Relaxed structures from a DFT study of SiF3 adsorbed on Si-terminated C49-TiSi2(021) (axes a < c < b)

They can include metastable forms and reference structures, such as a clean host or a free molecule. Learned potentials proposed many of the starting structures, and made any amorphous part.

A slab (F3Si61Ti30), relaxed in rev-vdW-DF2 with the first 50 atoms held:
94
Lattice="11.7086 0 0 -1.6479 11.592 0 0 0 25" pbc="T T F"
Si 1.822 2.099 6
Si 10.859 4.418 6
Si 8.188 6.736 6
Si 5.517 9.055 6
Si 2.845 11.373 6
Si 8.806 2.053 6.371
Si 6.135 4.371 6.371
Si 3.464 6.689 6.371
Si 0.793 9.008 6.371
Si 9.83 11.326 6.371
Ti 7.108 0.096 7.026
Ti 4.437 2.414 7.026
Ti 1.766 4.732 7.026
Ti -0.906 7.051 7.026
Ti 8.132 9.369 7.026
Ti 11.299 2.226 7.299
Ti 8.627 4.544 7.299
Ti 5.956 6.863 7.299
Ti 3.285 9.181 7.299
Ti 0.614 11.499 7.299
Si 9.6 0.269 7.954
Si 6.929 2.587 7.954
Si 4.258 4.906 7.954
Si 1.586 7.224 7.954
Si -1.085 9.543 7.954
Si 4.876 0.222 8.325
Si 2.205 2.541 8.325
Si -0.466 4.859 8.325
Si 8.571 7.177 8.325
Si 5.9 9.496 8.325
Si 0.732 0.844 9.162
Si 9.77 3.162 9.162
Si 7.098 5.481 9.162
Si 4.427 7.799 9.162
Si 1.756 10.117 9.162
Si 7.717 0.797 9.533
Si 5.045 3.115 9.533
Si 2.374 5.434 9.533
Si -0.297 7.752 9.533
Si 8.74 10.07 9.533
Ti 3.347 1.158 10.188
Ti 0.676 3.477 10.188
Ti 9.713 5.795 10.188
Ti 7.042 8.114 10.188
Ti 4.371 10.432 10.188
Ti 10.209 0.97 10.46
Ti 7.538 3.289 10.46
Ti 4.866 5.607 10.46
Ti 2.195 7.926 10.46
Ti -0.476 10.244 10.46
Si 5.842 1.337 11.133
Si 3.179 3.656 11.132
Si 0.505 5.979 11.147
Si 9.538 8.298 11.132
Si 6.867 10.609 11.133
Si 1.146 1.313 11.507
Si 10.15 3.601 11.481
Si 7.505 5.957 11.507
Si 4.842 8.28 11.512
Si 2.173 10.596 11.512
Si 8.698 1.928 12.328
Si 6.029 4.26 12.32
Si 3.375 6.583 12.319
Si 0.699 8.905 12.319
Si 9.735 11.205 12.32
Si 3.927 1.82 12.81
Si 1.278 4.134 12.841
Si 10.279 6.484 12.841
Si 7.615 8.781 12.809
Si 4.949 11.099 12.803
Ti 11.251 2.141 13.311
Ti 8.55 4.485 13.311
Ti 5.909 6.806 13.329
Ti 3.24 9.129 13.338
Ti 0.564 11.444 13.329
Ti 6.459 2.047 13.614
Ti 3.784 4.365 13.62
Ti 1.142 6.712 13.597
Ti 10.155 8.997 13.62
Ti 7.483 11.32 13.614
Si -0.66 4.637 14.223
Si 4.803 0.122 14.365
Si 2.134 2.415 14.372
Si 8.455 7.09 14.371
Si 5.811 9.409 14.365
Si 8.899 2.159 14.641
Si 6.216 4.463 14.636
Si 3.566 6.784 14.631
Si 0.872 9.122 14.631
Si 9.909 11.419 14.636
Si -0.224 5.148 16.448
F 0.839 6.344 16.613
F 10.178 5.609 17.238
F 0.378 3.909 17.252

A slab (F3Si61Ti30), relaxed in rev-vdW-DF2 with the first 50 atoms held:
94
Lattice="11.7086 0 0 -1.6479 11.592 0 0 0 25" pbc="T T F"
Si 1.822 2.099 6
Si 10.859 4.418 6
Si 8.188 6.736 6
Si 5.517 9.055 6
Si 2.845 11.373 6
Si 8.806 2.053 6.371
Si 6.135 4.371 6.371
Si 3.464 6.689 6.371
Si 0.793 9.008 6.371
Si 9.83 11.326 6.371
Ti 7.108 0.096 7.026
Ti 4.437 2.414 7.026
Ti 1.766 4.732 7.026
Ti -0.906 7.051 7.026
Ti 8.132 9.369 7.026
Ti 11.299 2.226 7.299
Ti 8.627 4.544 7.299
Ti 5.956 6.863 7.299
Ti 3.285 9.181 7.299
Ti 0.614 11.499 7.299
Si 9.6 0.269 7.954
Si 6.929 2.587 7.954
Si 4.258 4.906 7.954
Si 1.586 7.224 7.954
Si -1.085 9.543 7.954
Si 4.876 0.222 8.325
Si 2.205 2.541 8.325
Si -0.466 4.859 8.325
Si 8.571 7.177 8.325
Si 5.9 9.496 8.325
Si 0.732 0.844 9.162
Si 9.77 3.162 9.162
Si 7.098 5.481 9.162
Si 4.427 7.799 9.162
Si 1.756 10.117 9.162
Si 7.717 0.797 9.533
Si 5.045 3.115 9.533
Si 2.374 5.434 9.533
Si -0.297 7.752 9.533
Si 8.74 10.07 9.533
Ti 3.347 1.158 10.188
Ti 0.676 3.477 10.188
Ti 9.713 5.795 10.188
Ti 7.042 8.114 10.188
Ti 4.371 10.432 10.188
Ti 10.209 0.97 10.46
Ti 7.538 3.289 10.46
Ti 4.866 5.607 10.46
Ti 2.195 7.926 10.46
Ti -0.476 10.244 10.46
Si 5.843 1.343 11.132
Si 3.172 3.654 11.133
Si 0.499 5.973 11.133
Si 9.544 8.293 11.132
Si 6.871 10.615 11.148
Si 1.147 1.325 11.512
Si 10.187 3.641 11.512
Si 7.512 5.95 11.507
Si 4.808 8.238 11.481
Si 2.162 10.593 11.507
Si 8.713 1.949 12.319
Si 6.04 4.25 12.32
Si 3.356 6.565 12.328
Si 0.686 8.897 12.32
Si 9.741 11.219 12.318
Si 3.92 1.826 12.809
Si 1.255 4.144 12.803
Si 10.293 6.457 12.81
Si 7.644 8.771 12.841
Si 4.937 11.121 12.841
Ti 11.254 2.174 13.338
Ti 8.578 4.49 13.329
Ti 5.908 6.778 13.311
Ti 3.208 9.122 13.31
Ti 0.567 11.443 13.329
Ti 6.46 2.042 13.62
Ti 3.789 4.365 13.614
Ti 1.117 6.684 13.614
Ti 10.15 9.002 13.62
Ti 7.508 11.349 13.598
Si 5.705 9.273 14.223
Si 4.761 0.135 14.371
Si 2.116 2.454 14.365
Si -0.54 4.759 14.365
Si 8.5 7.051 14.372
Si 8.886 2.168 14.631
Si 6.215 4.464 14.636
Si 3.557 6.796 14.641
Si 0.874 9.1 14.635
Si 9.934 11.421 14.631
Si 6.149 9.79 16.445
F 7.213 10.988 16.596
F 4.847 10.255 17.24
F 6.756 8.556 17.253

A slab (F3Si61Ti30), relaxed in rev-vdW-DF2 with the first 50 atoms held:
94
Lattice="11.7086 0 0 -1.6479 11.592 0 0 0 25" pbc="T T F"
Si 1.822 2.099 6
Si 10.859 4.418 6
Si 8.188 6.736 6
Si 5.517 9.055 6
Si 2.845 11.373 6
Si 8.806 2.053 6.371
Si 6.135 4.371 6.371
Si 3.464 6.689 6.371
Si 0.793 9.008 6.371
Si 9.83 11.326 6.371
Ti 7.108 0.096 7.026
Ti 4.437 2.414 7.026
Ti 1.766 4.732 7.026
Ti -0.906 7.051 7.026
Ti 8.132 9.369 7.026
Ti 11.299 2.226 7.299
Ti 8.627 4.544 7.299
Ti 5.956 6.863 7.299
Ti 3.285 9.181 7.299
Ti 0.614 11.499 7.299
Si 9.6 0.269 7.954
Si 6.929 2.587 7.954
Si 4.258 4.906 7.954
Si 1.586 7.224 7.954
Si -1.085 9.543 7.954
Si 4.876 0.222 8.325
Si 2.205 2.541 8.325
Si -0.466 4.859 8.325
Si 8.571 7.177 8.325
Si 5.9 9.496 8.325
Si 0.732 0.844 9.162
Si 9.77 3.162 9.162
Si 7.098 5.481 9.162
Si 4.427 7.799 9.162
Si 1.756 10.117 9.162
Si 7.717 0.797 9.533
Si 5.045 3.115 9.533
Si 2.374 5.434 9.533
Si -0.297 7.752 9.533
Si 8.74 10.07 9.533
Ti 3.347 1.158 10.188
Ti 0.676 3.477 10.188
Ti 9.713 5.795 10.188
Ti 7.042 8.114 10.188
Ti 4.371 10.432 10.188
Ti 10.209 0.97 10.46
Ti 7.538 3.289 10.46
Ti 4.866 5.607 10.46
Ti 2.195 7.926 10.46
Ti -0.476 10.244 10.46
Si 5.842 1.337 11.133
Si 3.179 3.656 11.133
Si 0.505 5.979 11.148
Si 9.538 8.298 11.133
Si 6.867 10.609 11.133
Si 1.146 1.314 11.507
Si 10.151 3.601 11.481
Si 7.505 5.957 11.507
Si 4.842 8.28 11.512
Si 2.173 10.596 11.512
Si 8.698 1.928 12.328
Si 6.029 4.26 12.32
Si 3.375 6.583 12.319
Si 0.699 8.905 12.318
Si 9.735 11.205 12.32
Si 3.927 1.82 12.81
Si 1.278 4.135 12.841
Si 10.279 6.484 12.842
Si 7.615 8.781 12.809
Si 4.95 11.099 12.803
Ti 11.251 2.141 13.31
Ti 8.55 4.485 13.31
Ti 5.909 6.806 13.329
Ti 3.24 9.129 13.338
Ti 0.564 11.445 13.328
Ti 6.46 2.047 13.614
Ti 3.784 4.366 13.62
Ti 1.143 6.713 13.599
Ti 10.155 8.998 13.62
Ti 7.484 11.32 13.614
Si 11.048 4.635 14.223
Si 4.803 0.122 14.365
Si 2.134 2.415 14.371
Si 8.456 7.091 14.372
Si 5.811 9.409 14.365
Si 8.9 2.16 14.641
Si 6.217 4.463 14.635
Si 3.568 6.785 14.631
Si 0.873 9.125 14.63
Si 9.91 11.42 14.635
Si -0.208 5.151 16.444
F 0.834 6.37 16.589
F 0.43 3.928 17.243
F 10.197 5.589 17.25

A slab (F3Si61Ti30), relaxed in rev-vdW-DF2 with the first 50 atoms held:
94
Lattice="11.7086 0 0 -1.6479 11.592 0 0 0 25" pbc="T T F"
Si 1.822 2.099 6
Si 10.859 4.418 6
Si 8.188 6.736 6
Si 5.517 9.055 6
Si 2.845 11.373 6
Si 8.806 2.053 6.371
Si 6.135 4.371 6.371
Si 3.464 6.689 6.371
Si 0.793 9.008 6.371
Si 9.83 11.326 6.371
Ti 7.108 0.096 7.026
Ti 4.437 2.414 7.026
Ti 1.766 4.732 7.026
Ti -0.906 7.051 7.026
Ti 8.132 9.369 7.026
Ti 11.299 2.226 7.299
Ti 8.627 4.544 7.299
Ti 5.956 6.863 7.299
Ti 3.285 9.181 7.299
Ti 0.614 11.499 7.299
Si 9.6 0.269 7.954
Si 6.929 2.587 7.954
Si 4.258 4.906 7.954
Si 1.586 7.224 7.954
Si -1.085 9.543 7.954
Si 4.876 0.222 8.325
Si 2.205 2.541 8.325
Si -0.466 4.859 8.325
Si 8.571 7.177 8.325
Si 5.9 9.496 8.325
Si 0.732 0.844 9.162
Si 9.77 3.162 9.162
Si 7.098 5.481 9.162
Si 4.427 7.799 9.162
Si 1.756 10.117 9.162
Si 7.717 0.797 9.533
Si 5.045 3.115 9.533
Si 2.374 5.434 9.533
Si -0.297 7.752 9.533
Si 8.74 10.07 9.533
Ti 3.347 1.158 10.188
Ti 0.676 3.477 10.188
Ti 9.713 5.795 10.188
Ti 7.042 8.114 10.188
Ti 4.371 10.432 10.188
Ti 10.209 0.97 10.46
Ti 7.538 3.289 10.46
Ti 4.866 5.607 10.46
Ti 2.195 7.926 10.46
Ti -0.476 10.244 10.46
Si 5.841 1.334 11.129
Si 3.167 3.664 11.126
Si 0.5 5.971 11.136
Si 9.536 8.29 11.136
Si 6.876 10.606 11.126
Si 1.141 1.323 11.517
Si 10.181 3.635 11.516
Si 7.508 5.954 11.516
Si 4.844 8.271 11.517
Si 2.163 10.587 11.513
Si 8.709 1.937 12.323
Si 6.035 4.258 12.323
Si 3.371 6.581 12.326
Si 0.695 8.895 12.325
Si 9.736 11.219 12.326
Si 3.905 1.857 12.793
Si 1.243 4.138 12.811
Si 10.29 6.46 12.803
Si 7.617 8.768 12.811
Si 4.984 11.083 12.793
Ti 11.231 2.168 13.349
Ti 8.575 4.484 13.339
Ti 5.908 6.788 13.349
Ti 3.243 9.125 13.349
Ti 0.564 11.451 13.349
Ti 6.442 2.026 13.619
Ti 3.779 4.371 13.612
Ti 1.114 6.678 13.614
Ti 10.15 8.999 13.614
Ti 7.491 11.312 13.612
Si 4.761 0.089 14.227
Si 2.119 2.449 14.372
Si -0.554 4.768 14.365
Si 8.493 7.077 14.365
Si 5.821 9.398 14.372
Si 8.854 2.159 14.643
Si 6.234 4.433 14.643
Si 3.541 6.779 14.646
Si 0.853 9.077 14.645
Si 9.908 11.415 14.646
Si 6.144 1.683 16.241
F 6.589 0.246 16.835
F 4.658 1.921 16.835
F 7.027 2.701 17.147
